Relaxed structures from a DFT study of C on N's site next to Ti on Al's site in AlN (P63mc)

They can include metastable forms and reference structures, such as a clean host or a free molecule. Learned potentials proposed many of the starting structures, and made any amorphous part.

A periodic cell (Al149CN149Ti, charge +1, net moment 1 μB), relaxed in r2SCAN:
300
Lattice="15.5355 0 0 -7.7677 13.4541 0 0 0 14.9367" pbc="T T T"
Al -0.002 1.792 -0.001
Al 9.322 1.792 -0.001
Al 12.428 1.794 -0.001
Al -1.557 4.484 -0.001
Al 10.877 4.484 -0.001
Al 3.106 12.56 -0.001
Al 6.214 12.56 -0.001
N 0 1.793 1.9
N 3.105 1.782 1.896
N 6.215 1.782 1.896
N 9.32 1.793 1.9
N 12.428 1.794 1.9
N 4.66 4.449 1.903
N -1.555 4.486 1.9
N 1.552 4.484 1.903
N 7.768 4.484 1.903
N 10.875 4.486 1.9
N -3.108 7.179 1.896
N -0.012 7.18 1.896
N 3.075 7.193 1.903
N 6.244 7.193 1.903
N 9.332 7.18 1.896
N -4.659 9.868 1.898
N -1.557 9.868 1.898
N 1.543 9.874 1.896
N 4.66 9.868 1.903
N 7.777 9.874 1.896
N -6.212 12.556 1.896
N -3.108 12.555 1.898
N -0.003 12.556 1.896
N 3.105 12.558 1.9
N 6.215 12.558 1.9
Al 1.547 0.888 2.489
Al 4.66 0.887 2.49
Al 7.773 0.888 2.489
Al 10.876 0.898 2.49
Al 13.98 0.898 2.49
Al -0.011 3.582 2.492
Al 3.074 3.552 2.498
Al 6.246 3.552 2.498
Al 9.331 3.582 2.492
Al 12.428 3.586 2.49
Al -1.565 6.278 2.489
Al 1.506 6.268 2.498
Ti 4.66 6.279 2.506
Al 7.814 6.268 2.498
Al 10.884 6.278 2.489
Al -3.108 8.971 2.489
Al -0.009 8.974 2.49
Al 3.092 9.015 2.498
Al 6.228 9.015 2.498
Al 9.329 8.974 2.49
Al -4.66 11.66 2.489
Al -1.555 11.66 2.489
Al 1.548 11.67 2.489
Al 4.66 11.672 2.492
Al 7.772 11.67 2.489
N 1.546 0.889 4.388
N 4.66 0.891 4.391
N 7.774 0.889 4.388
N 10.876 0.898 4.389
N 13.98 0.898 4.389
N -0.004 3.586 4.39
N 3.086 3.55 4.388
N 6.234 3.55 4.388
N 9.324 3.586 4.39
N 12.428 3.586 4.389
N -1.565 6.277 4.388
N 1.51 6.28 4.388
N 7.81 6.28 4.388
N 10.885 6.277 4.388
N -3.108 8.969 4.39
N -0.006 8.973 4.391
N 3.084 9.006 4.388
N 6.236 9.006 4.388
N 9.326 8.973 4.391
N -4.661 11.66 4.39
N -1.554 11.66 4.39
N 1.549 11.671 4.388
N 4.66 11.664 4.39
N 7.771 11.671 4.388
C 4.66 6.279 4.486
Al -0.004 1.791 4.981
Al 3.096 1.764 4.986
Al 6.224 1.764 4.986
Al 9.324 1.791 4.981
Al 12.428 1.794 4.98
Al 4.66 4.365 4.987
Al -1.558 4.484 4.981
Al 1.545 4.48 4.984
Al 7.775 4.48 4.984
Al 10.878 4.484 4.981
Al -3.108 7.177 4.983
Al -0.032 7.181 4.986
Al 3.002 7.236 4.987
Al 6.317 7.236 4.987
Al 9.352 7.181 4.986
Al -4.656 9.87 4.982
Al -1.56 9.87 4.982
Al 1.532 9.891 4.986
Al 4.66 9.876 4.984
Al 7.788 9.891 4.986
Al -6.213 12.556 4.983
Al -3.108 12.551 4.982
Al -0.002 12.556 4.983
Al 3.106 12.561 4.981
Al 6.214 12.561 4.981
N 0 1.793 6.88
N 3.105 1.79 6.883
N 6.214 1.79 6.883
N 9.32 1.793 6.88
N 12.428 1.794 6.88
N -1.555 4.485 6.88
N 1.553 4.485 6.881
N 4.66 4.474 6.88
N 7.767 4.485 6.881
N 10.874 4.485 6.88
N -3.108 7.177 6.882
N -0.005 7.177 6.883
N 3.097 7.181 6.88
N 6.223 7.181 6.88
N 9.325 7.177 6.883
N -4.66 9.867 6.881
N -1.555 9.867 6.881
N 1.55 9.869 6.883
N 4.66 9.867 6.881
N 7.77 9.869 6.883
N -6.214 12.557 6.881
N -3.108 12.556 6.881
N -0.002 12.557 6.881
N 3.106 12.557 6.88
N 6.214 12.557 6.88
Al 1.55 0.894 7.474
Al 4.66 0.893 7.474
Al 7.77 0.894 7.474
Al 10.875 0.898 7.47
Al 13.98 0.898 7.47
Al -0.005 3.585 7.471
Al 3.096 3.58 7.477
Al 6.224 3.58 7.477
Al 9.325 3.585 7.471
Al 12.428 3.587 7.47
Al -1.558 6.277 7.474
Al 1.54 6.274 7.477
Al 4.66 6.279 7.454
Al 7.78 6.274 7.477
Al 10.878 6.277 7.474
Al -3.108 8.97 7.472
Al -0.005 8.972 7.474
Al 3.105 8.983 7.477
Al 6.215 8.983 7.477
Al 9.325 8.972 7.474
Al -4.661 11.66 7.472
Al -1.555 11.66 7.472
Al 1.552 11.665 7.474
Al 4.66 11.665 7.471
Al 7.768 11.665 7.474
N 1.553 0.897 9.372
N 4.66 0.897 9.372
N 7.767 0.897 9.372
N 10.874 0.897 9.369
N 13.981 0.897 9.369
N 0 3.588 9.37
N 3.107 3.589 9.373
N 6.213 3.589 9.373
N 9.32 3.588 9.37
N 12.428 3.588 9.369
N -1.554 6.278 9.372
N 1.554 6.279 9.373
N 4.66 6.279 9.36
N 7.766 6.279 9.373
N 10.874 6.278 9.372
N -3.108 8.969 9.371
N -0.001 8.97 9.372
N 3.107 8.968 9.373
N 6.213 8.968 9.373
N 9.321 8.97 9.372
N -4.661 11.66 9.371
N -1.554 11.66 9.371
N 1.553 11.661 9.372
N 4.66 11.66 9.37
N 7.767 11.661 9.372
Al -0.002 1.793 9.96
Al 3.106 1.791 9.961
Al 6.214 1.791 9.961
Al 9.322 1.793 9.96
Al 12.428 1.794 9.959
Al -1.555 4.484 9.96
Al 1.55 4.483 9.961
Al 4.66 4.486 9.961
Al 7.77 4.483 9.961
Al 10.875 4.484 9.96
Al -3.108 7.176 9.96
Al -0.003 7.177 9.961
Al 3.107 7.175 9.961
Al 6.212 7.175 9.961
Al 9.323 7.177 9.961
Al -4.66 9.867 9.96
Al -1.556 9.867 9.96
Al 1.55 9.868 9.961
Al 4.66 9.869 9.961
Al 7.77 9.868 9.961
Al -6.214 12.557 9.96
Al -3.108 12.556 9.96
Al -0.001 12.557 9.96
Al 3.107 12.559 9.96
Al 6.213 12.559 9.96
N -0.001 1.794 11.859
N 3.106 1.794 11.86
N 6.214 1.794 11.86
N 9.321 1.794 11.859
N 12.428 1.794 11.858
N -1.554 4.484 11.859
N 1.552 4.485 11.862
N 4.66 4.487 11.868
N 7.767 4.485 11.862
N 10.874 4.484 11.859
N -3.108 7.176 11.859
N -0.001 7.175 11.86
N 3.108 7.174 11.868
N 6.212 7.174 11.868
N 9.321 7.175 11.86
N -4.661 9.867 11.859
N -1.554 9.867 11.859
N 1.553 9.866 11.86
N 4.66 9.867 11.862
N 7.767 9.866 11.86
N -6.215 12.557 11.859
N -3.108 12.557 11.859
N -0.001 12.557 11.859
N 3.107 12.558 11.859
N 6.213 12.558 11.859
Al 1.551 0.896 12.446
Al 4.66 0.894 12.446
Al 7.769 0.896 12.446
Al 10.875 0.898 12.447
Al 13.98 0.898 12.447
Al -0.004 3.586 12.448
Al 3.103 3.584 12.445
Al 6.217 3.584 12.445
Al 9.324 3.586 12.448
Al 12.428 3.587 12.447
Al -1.556 6.278 12.446
Al 1.548 6.277 12.445
Al 4.66 6.279 12.45
Al 7.772 6.277 12.445
Al 10.876 6.278 12.446
Al -3.108 8.97 12.447
Al -0.003 8.971 12.446
Al 3.105 8.974 12.445
Al 6.215 8.974 12.445
Al 9.323 8.971 12.446
Al -4.661 11.66 12.447
Al -1.555 11.66 12.447
Al 1.553 11.663 12.446
Al 4.66 11.664 12.448
Al 7.767 11.663 12.446
N 1.551 0.897 14.346
N 4.66 0.896 14.347
N 7.769 0.897 14.346
N 10.875 0.897 14.347
N 13.981 0.897 14.347
N -0.001 3.588 14.349
N 9.321 3.588 14.349
N 12.428 3.587 14.347
N -1.555 6.277 14.346
N 10.875 6.277 14.346
N -3.108 8.97 14.346
N -0.002 8.97 14.347
N 9.322 8.97 14.347
N -4.661 11.66 14.346
N -1.554 11.66 14.346
N 1.553 11.662 14.346
N 4.66 11.661 14.349
N 7.767 11.662 14.346
N 3.104 3.586 14.352
N 6.216 3.586 14.352
N 1.55 6.278 14.352
N 4.66 6.279 14.376
N 7.77 6.278 14.352
N 3.106 8.972 14.352
N 6.214 8.972 14.352
Al 3.105 1.785 14.932
Al 6.215 1.785 14.932
Al 1.547 4.481 14.935
Al 4.66 4.468 14.909
Al 7.773 4.481 14.935
Al -3.108 7.177 14.933
Al -0.01 7.179 14.932
Al 3.092 7.184 14.909
Al 6.228 7.184 14.909
Al 9.33 7.179 14.932
Al -4.659 9.868 14.935
Al -1.557 9.868 14.935
Al 1.546 9.873 14.932
Al 4.66 9.873 14.935
Al 7.774 9.873 14.932
Al -6.214 12.557 14.933
Al -3.108 12.554 14.935
Al -0.002 12.557 14.933

A periodic cell (Al149CN149Ti), relaxed in r2SCAN:
300
Lattice="15.5355 0 0 -7.7677 13.4541 0 0 0 14.9367" pbc="T T T"
Al -0.002 1.793 0.001
Al 9.32 1.793 0
Al 12.427 1.794 0.001
Al -1.556 4.485 0
Al 10.874 4.485 0
Al -3.108 7.176 -0.001
Al -4.661 9.867 0
Al -1.556 9.867 0
Al -6.215 12.557 -0.001
Al -3.108 12.556 0
Al -0.002 12.557 -0.001
Al 3.105 12.558 0
Al 6.213 12.558 0
N -0.002 1.793 1.901
N 3.101 1.779 1.897
N 6.218 1.779 1.897
N 9.32 1.793 1.901
N 12.427 1.794 1.901
N 4.659 4.409 1.87
N -1.556 4.485 1.901
N 1.554 4.486 1.901
N 7.765 4.486 1.901
N 10.874 4.485 1.901
N -3.108 7.178 1.898
N -0.017 7.179 1.897
N 3.04 7.214 1.87
N 6.279 7.214 1.87
N 9.335 7.179 1.897
N -4.66 9.868 1.899
N -1.557 9.868 1.899
N 1.542 9.878 1.897
N 4.659 9.865 1.901
N 7.777 9.878 1.897
N -6.214 12.556 1.898
N -3.108 12.555 1.899
N -0.003 12.556 1.898
N 3.105 12.558 1.901
N 6.213 12.558 1.901
Ti 4.659 6.279 2.437
Al 1.548 0.891 2.492
Al 4.659 0.891 2.491
Al 7.77 0.891 2.492
Al 10.874 0.898 2.491
Al 13.98 0.898 2.491
Al -0.005 3.586 2.493
Al 3.087 3.56 2.503
Al 6.231 3.56 2.503
Al 9.323 3.586 2.493
Al 12.427 3.587 2.491
Al -1.562 6.279 2.492
Al 1.518 6.277 2.503
Al 7.8 6.277 2.503
Al 10.881 6.279 2.492
Al -3.108 8.97 2.49
Al -0.006 8.973 2.491
Al 3.09 9 2.503
Al 6.228 9 2.503
Al 9.325 8.973 2.491
Al -4.661 11.66 2.49
Al -1.556 11.66 2.49
Al 1.548 11.667 2.492
Al 4.659 11.664 2.493
Al 7.77 11.667 2.492
C 4.659 6.279 4.336
N 1.548 0.89 4.391
N 4.659 0.89 4.391
N 7.771 0.89 4.391
N 10.874 0.898 4.391
N 13.98 0.898 4.391
N -0.003 3.587 4.391
N 3.091 3.556 4.393
N 6.228 3.556 4.393
N 9.322 3.587 4.391
N 12.427 3.587 4.391
N -1.563 6.279 4.391
N 1.517 6.282 4.393
N 7.802 6.282 4.393
N 10.882 6.279 4.391
N -3.108 8.97 4.391
N -0.008 8.973 4.391
N 3.086 8.999 4.393
N 6.233 8.999 4.393
N 9.326 8.973 4.391
N -4.662 11.66 4.391
N -1.555 11.66 4.391
N 1.548 11.668 4.391
N 4.659 11.663 4.391
N 7.77 11.668 4.391
Al -0.002 1.793 4.98
Al 3.101 1.778 4.986
Al 6.218 1.778 4.986
Al 9.32 1.793 4.98
Al 12.427 1.794 4.98
Al -1.556 4.485 4.98
Al 1.554 4.486 4.982
Al 4.659 4.451 4.976
Al 7.765 4.486 4.982
Al 10.874 4.485 4.98
Al -3.108 7.177 4.983
Al -0.018 7.18 4.986
Al 3.076 7.193 4.976
Al 6.242 7.193 4.976
Al 9.337 7.18 4.986
Al -4.659 9.868 4.981
Al -1.558 9.868 4.981
Al 1.54 9.879 4.986
Al 4.659 9.865 4.982
Al 7.778 9.879 4.986
Al -6.214 12.557 4.983
Al -3.108 12.554 4.981
Al -0.002 12.557 4.983
Al 3.105 12.558 4.98
Al 6.213 12.558 4.98
N -0.002 1.793 6.881
N 3.104 1.787 6.885
N 6.214 1.787 6.885
N 9.32 1.793 6.881
N 12.427 1.794 6.88
N -1.556 4.485 6.881
N 1.552 4.485 6.882
N 4.659 4.466 6.888
N 7.767 4.485 6.882
N 10.874 4.485 6.881
N -3.108 7.177 6.883
N -0.008 7.178 6.885
N 3.089 7.185 6.888
N 6.23 7.185 6.888
N 9.327 7.178 6.885
N -4.66 9.868 6.881
N -1.557 9.868 6.881
N 1.547 9.872 6.885
N 4.659 9.867 6.882
N 7.772 9.872 6.885
N -6.215 12.557 6.883
N -3.108 12.555 6.881
N -0.002 12.557 6.883
N 3.105 12.558 6.881
N 6.213 12.558 6.881
Al 4.659 6.279 7.43
Al 1.55 0.895 7.472
Al 4.659 0.894 7.472
Al 7.768 0.895 7.472
Al 10.874 0.897 7.469
Al 13.98 0.897 7.469
Al -0.002 3.588 7.468
Al 3.105 3.584 7.471
Al 6.214 3.584 7.471
Al 9.32 3.588 7.468
Al 12.427 3.587 7.469
Al -1.557 6.278 7.472
Al 1.548 6.28 7.471
Al 7.771 6.28 7.471
Al 10.876 6.278 7.472
Al -3.108 8.97 7.471
Al -0.004 8.971 7.472
Al 3.102 8.973 7.471
Al 6.216 8.973 7.471
Al 9.323 8.971 7.472
Al -4.662 11.66 7.471
Al -1.555 11.66 7.471
Al 1.551 11.663 7.472
Al 4.659 11.661 7.468
Al 7.767 11.663 7.472
N 1.551 0.896 9.371
N 4.659 0.895 9.371
N 7.768 0.896 9.371
N 10.874 0.897 9.37
N 13.98 0.897 9.37
N -0.003 3.587 9.369
N 3.104 3.586 9.373
N 6.215 3.586 9.373
N 9.322 3.587 9.369
N 12.427 3.587 9.37
N -1.556 6.278 9.371
N 1.549 6.278 9.373
N 4.659 6.279 9.353
N 7.769 6.278 9.373
N 10.875 6.278 9.371
N -3.108 8.97 9.371
N -0.003 8.97 9.371
N 3.105 8.973 9.373
N 6.214 8.973 9.373
N 9.321 8.97 9.371
N -4.662 11.66 9.371
N -1.555 11.66 9.371
N 1.552 11.662 9.371
N 4.659 11.663 9.369
N 7.766 11.662 9.371
Al 4.659 4.488 9.949
Al 3.109 7.174 9.949
Al 6.21 7.174 9.949
Al -0.002 1.794 9.958
Al 3.105 1.792 9.957
Al 6.213 1.792 9.957
Al 9.321 1.794 9.958
Al 12.427 1.794 9.958
Al -1.555 4.484 9.958
Al 1.55 4.484 9.955
Al 7.769 4.484 9.955
Al 10.874 4.484 9.958
Al -3.108 7.176 9.959
Al -0.003 7.176 9.957
Al 9.322 7.176 9.957
Al -4.661 9.867 9.96
Al -1.556 9.867 9.96
Al 1.551 9.868 9.957
Al 4.659 9.869 9.955
Al 7.768 9.868 9.957
Al -6.215 12.557 9.959
Al -3.108 12.557 9.96
Al -0.002 12.557 9.959
Al 3.106 12.558 9.958
Al 6.212 12.558 9.958
N -0.002 1.794 11.859
N 3.105 1.791 11.857
N 6.213 1.791 11.857
N 9.321 1.794 11.859
N 12.427 1.794 11.859
N -1.555 4.484 11.859
N 1.549 4.483 11.855
N 4.659 4.486 11.858
N 7.769 4.483 11.855
N 10.874 4.484 11.859
N -3.108 7.176 11.859
N -0.004 7.177 11.857
N 3.107 7.175 11.858
N 6.212 7.175 11.858
N 9.322 7.177 11.857
N -4.661 9.867 11.859
N -1.556 9.867 11.859
N 1.55 9.868 11.857
N 4.659 9.87 11.855
N 7.769 9.868 11.857
N -6.215 12.557 11.859
N -3.108 12.556 11.859
N -0.002 12.557 11.859
N 3.106 12.558 11.859
N 6.213 12.558 11.859
Al 1.551 0.896 12.446
Al 4.659 0.896 12.446
Al 7.767 0.896 12.446
Al 10.874 0.897 12.448
Al 13.98 0.897 12.448
Al -0.003 3.587 12.447
Al 3.102 3.585 12.437
Al 6.217 3.585 12.437
Al 9.322 3.587 12.447
Al 12.427 3.588 12.448
Al -1.556 6.278 12.446
Al 1.548 6.277 12.437
Al 4.659 6.279 12.444
Al 7.771 6.277 12.437
Al 10.875 6.278 12.446
Al -3.108 8.97 12.448
Al -0.002 8.97 12.446
Al 3.105 8.974 12.437
Al 6.213 8.974 12.437
Al 9.321 8.97 12.446
Al -4.662 11.66 12.448
Al -1.555 11.66 12.448
Al 1.552 11.662 12.446
Al 4.659 11.662 12.447
Al 7.767 11.662 12.446
N 1.55 0.896 14.346
N 4.659 0.897 14.346
N 7.768 0.896 14.346
N 10.874 0.897 14.348
N 13.98 0.897 14.348
N -0.002 3.587 14.348
N 3.099 3.583 14.338
N 6.219 3.583 14.338
N 9.321 3.587 14.348
N 12.427 3.587 14.348
N -1.557 6.278 14.346
N 1.545 6.276 14.338
N 7.774 6.276 14.338
N 10.875 6.278 14.346
N -3.108 8.97 14.347
N -0.002 8.97 14.346
N 3.105 8.978 14.338
N 6.214 8.978 14.338
N 9.32 8.97 14.346
N -4.662 11.66 14.347
N -1.555 11.66 14.347
N 1.552 11.663 14.346
N 4.659 11.662 14.348
N 7.766 11.663 14.346
N 4.659 6.279 14.364
Al 3.104 1.789 14.934
Al 6.215 1.789 14.934
Al 1.55 4.484 14.934
Al 4.659 4.463 14.903
Al 7.768 4.484 14.934
Al -0.007 7.176 14.934
Al 3.086 7.187 14.903
Al 6.232 7.187 14.903
Al 9.326 7.176 14.934
Al 1.549 9.871 14.934
Al 4.659 9.869 14.934
Al 7.77 9.871 14.934

A periodic cell (Al149CN149Ti, charge -1, net moment 1 μB), relaxed in r2SCAN:
300
Lattice="15.5355 0 0 -7.7677 13.4541 0 0 0 14.9367" pbc="T T T"
Al 3.141 1.784 0.002
Al 6.223 1.795 0.004
Al 9.307 1.799 0.007
Al 12.395 1.814 0.026
Al -1.564 4.505 -0.001
Al 1.561 4.521 0.002
Al 4.658 4.484 0.001
Al 7.763 4.487 0.003
Al 10.863 4.497 0.005
Al -3.115 7.182 0.002
Al 3.112 7.184 0.004
Al 6.213 7.171 0.003
Al 9.317 7.174 0.003
Al -4.659 9.858 0.002
Al -1.554 9.867 0
Al 1.556 9.87 0.001
Al 4.657 9.853 0.007
Al 7.772 9.852 0.005
Al -6.203 12.539 -0.001
Al 6.214 12.52 0.026
Al 0.003 12.559 0.001
Al 3.12 12.566 0
N 3.109 1.791 1.904
N 6.211 1.795 1.905
N 9.305 1.797 1.909
N 12.388 1.809 1.939
N -1.564 4.493 1.904
N 1.551 4.49 1.904
N 4.656 4.483 1.903
N 7.761 4.486 1.904
N 10.863 4.492 1.908
N -3.113 7.179 1.905
N -0.002 7.177 1.901
N 3.106 7.174 1.905
N 6.211 7.171 1.904
N 9.316 7.174 1.905
N -4.662 9.861 1.905
N -1.555 9.866 1.902
N 1.552 9.865 1.903
N 4.655 9.853 1.909
N 7.768 9.854 1.908
N -6.213 12.546 1.903
N 6.206 12.516 1.939
N -3.108 12.556 1.901
N -0.003 12.558 1.903
N 3.104 12.556 1.907
N -0.003 1.794 2.009
Al 1.542 0.89 2.49
Al 4.657 0.895 2.492
Al 7.761 0.897 2.495
Al 10.86 0.897 2.5
Al 13.968 0.89 2.455
Al -0.013 3.583 2.491
Al 3.098 3.584 2.489
Al 6.209 3.587 2.492
Al 9.316 3.589 2.493
Al 12.421 3.592 2.499
Al -1.557 6.28 2.489
Al 1.55 6.278 2.492
Al 4.657 6.276 2.492
Al 7.764 6.278 2.493
Al 10.871 6.281 2.494
Al -3.109 8.97 2.492
Al -0.002 8.969 2.489
Al 3.103 8.965 2.495
Al 6.212 8.966 2.493
Al 9.32 8.966 2.493
Al 4.653 11.649 2.5
Al -4.662 11.658 2.489
Al -1.555 11.66 2.489
Al 1.552 11.661 2.489
Al 7.767 11.653 2.498
N 1.565 0.888 4.401
N 4.662 0.895 4.393
N 7.762 0.895 4.395
N 10.86 0.893 4.401
N 13.965 0.888 4.387
N -0.003 3.604 4.401
N 3.105 3.587 4.392
N 6.211 3.588 4.392
N 9.316 3.589 4.394
N 12.424 3.595 4.4
N -1.557 6.284 4.391
N 1.552 6.282 4.393
N 4.658 6.278 4.392
N 7.765 6.278 4.394
N 10.871 6.281 4.394
N -3.108 8.97 4.393
N -0.002 8.97 4.391
N 3.102 8.967 4.395
N 6.212 8.966 4.394
N 9.321 8.967 4.394
N -4.658 11.656 4.391
N -1.555 11.659 4.391
N 1.548 11.658 4.391
N 4.649 11.651 4.401
N 7.771 11.654 4.4
Al -0.008 1.79 4.944
Al 3.105 1.791 4.98
Al 6.211 1.793 4.981
Al 9.315 1.794 4.983
Al 12.425 1.791 4.969
Al -1.555 4.489 4.981
Al 1.55 4.486 4.98
Al 4.657 4.483 4.979
Al 7.764 4.484 4.982
Al 10.871 4.486 4.981
Al -3.109 7.177 4.98
Al -0.003 7.177 4.979
Al 3.105 7.175 4.981
Al 6.211 7.174 4.982
Al 9.319 7.175 4.982
Al -4.662 9.865 4.98
Al -1.555 9.867 4.98
Al 1.551 9.866 4.981
Al 4.657 9.863 4.983
Al 7.766 9.864 4.981
Al -6.213 12.555 4.981
Al -3.108 12.556 4.979
Al -0.002 12.556 4.981
Al 3.101 12.555 4.982
Al 6.209 12.557 4.969
N -0.001 1.794 6.862
N 3.11 1.795 6.88
N 6.214 1.795 6.88
N 9.317 1.796 6.881
N 12.424 1.795 6.874
N -1.556 4.489 6.88
N 1.555 4.488 6.88
N 4.661 4.486 6.878
N 7.765 4.485 6.881
N 10.869 4.488 6.879
N -3.11 7.177 6.88
N -0.001 7.178 6.878
N 3.107 7.176 6.88
N 6.213 7.174 6.881
N 9.319 7.175 6.882
N -4.661 9.865 6.88
N -1.554 9.867 6.88
N 1.552 9.867 6.881
N 4.659 9.863 6.881
N 7.766 9.861 6.879
N -6.212 12.554 6.88
N -3.106 12.556 6.878
N -0.001 12.557 6.881
N 3.102 12.555 6.88
N 6.212 12.555 6.874
Al 1.549 0.899 7.458
Al 4.661 0.896 7.467
Al 7.767 0.897 7.471
Al 10.873 0.897 7.464
Al 13.984 0.899 7.456
Al -0.002 3.584 7.458
Al 3.107 3.589 7.464
Al 6.212 3.588 7.469
Al 9.319 3.588 7.47
Al 12.425 3.588 7.46
Al -1.555 6.281 7.468
Al 1.552 6.28 7.467
Al 4.659 6.278 7.469
Al 7.766 6.278 7.471
Al 10.873 6.279 7.47
Al -3.108 8.97 7.47
Al -0.001 8.97 7.471
Al 3.106 8.97 7.471
Al 6.213 8.969 7.47
Al 9.32 8.969 7.47
Al -4.66 11.66 7.468
Al -1.554 11.661 7.471
Al 1.553 11.661 7.473
Al 4.659 11.66 7.464
Al 7.766 11.659 7.46
N 1.555 0.897 9.361
N 4.665 0.895 9.364
N 7.769 0.897 9.369
N 10.872 0.896 9.36
N 13.986 0.9 9.359
N 0 3.591 9.361
N 3.111 3.591 9.36
N 6.214 3.589 9.368
N 9.32 3.589 9.368
N 12.424 3.593 9.354
N -1.554 6.284 9.365
N 1.553 6.285 9.364
N 4.66 6.279 9.368
N 7.766 6.279 9.37
N 10.873 6.28 9.368
N -3.107 8.971 9.368
N 0 8.972 9.37
N 3.107 8.972 9.369
N 6.213 8.969 9.368
N 9.321 8.969 9.368
N -4.657 11.658 9.365
N -1.552 11.661 9.37
N 1.554 11.662 9.372
N 4.657 11.66 9.36
N 7.769 11.655 9.354
Al 3.111 1.796 9.947
Al 12.427 1.798 9.946
Al -1.559 4.486 9.947
Al 1.557 4.489 9.947
Al -6.216 12.553 9.947
Al 6.216 12.555 9.946
Al 0.004 1.797 9.961
Al 6.216 1.794 9.958
Al 9.324 1.794 9.96
Al 4.66 4.485 9.959
Al 7.768 4.485 9.96
Al 10.875 4.484 9.959
Al -3.108 7.176 9.959
Al -0.001 7.177 9.959
Al 3.107 7.178 9.958
Al 6.213 7.177 9.96
Al 9.321 7.176 9.96
Al -4.661 9.866 9.959
Al -1.554 9.867 9.961
Al 1.555 9.869 9.962
Al 4.661 9.871 9.96
Al 7.767 9.868 9.959
Al -3.107 12.557 9.959
Al 0.002 12.558 9.962
Al 3.111 12.561 9.962
N 3.126 1.8 11.837
N 12.417 1.806 11.827
N -1.567 4.495 11.839
N 1.568 4.499 11.837
N -6.213 12.542 11.839
N 6.218 12.543 11.827
N 0.023 1.808 11.864
N 6.22 1.796 11.855
N 9.321 1.796 11.857
N 4.663 4.487 11.858
N 7.767 4.486 11.859
N 10.87 4.489 11.856
N -3.111 7.179 11.856
N 0 7.178 11.859
N 3.111 7.181 11.855
N 6.214 7.175 11.859
N 9.319 7.175 11.858
N -4.66 9.863 11.856
N -1.553 9.867 11.86
N 1.555 9.869 11.861
N 4.662 9.867 11.857
N 7.768 9.862 11.856
N -3.106 12.557 11.859
N 0.002 12.558 11.861
N 3.113 12.561 11.862
Al 1.582 0.881 12.426
Al 4.667 0.899 12.448
Al 13.973 0.893 12.447
Al -0.001 3.621 12.426
Al 3.105 3.588 12.443
Al 6.214 3.588 12.449
Al -1.558 6.281 12.45
Al 1.558 6.284 12.448
Al 4.66 6.28 12.449
Al 7.767 6.279 12.449
Al 10.873 6.279 12.449
Al -3.108 8.97 12.45
Al 9.32 8.969 12.449
Al -4.662 11.657 12.45
Al 7.772 0.899 12.45
Al 10.884 0.905 12.458
Al 9.322 3.588 12.45
Al 12.427 3.585 12.452
Al 0.001 8.972 12.451
Al 3.111 8.973 12.45
Al 6.214 8.971 12.45
Al -1.552 11.662 12.451
Al 1.561 11.665 12.454
Al 4.672 11.666 12.458
Al 7.764 11.662 12.452
N 1.699 0.825 14.294
N 4.694 0.896 14.345
N 7.764 0.898 14.349
N 3.107 3.589 14.347
N 6.213 3.59 14.35
N 12.403 3.621 14.35
N 0.01 3.751 14.294
N -1.568 6.306 14.347
N 1.569 6.31 14.345
N 4.661 6.278 14.35
N 7.765 6.278 14.35
N 10.866 6.288 14.349
N -3.106 8.971 14.349
N 0.001 8.975 14.35
N 3.105 8.967 14.349
N 9.325 8.959 14.349
N -4.645 11.636 14.347
N 7.783 11.623 14.35
N -1.549 11.659 14.35
N 10.833 0.907 14.354
C 13.923 0.864 14.367
N 9.311 3.594 14.352
N 6.214 8.958 14.352
N 4.647 11.62 14.354
N 1.556 11.662 14.352
Ti 0.002 1.795 14.841
Al -0.002 7.178 14.934
Al -3.107 12.556 14.934
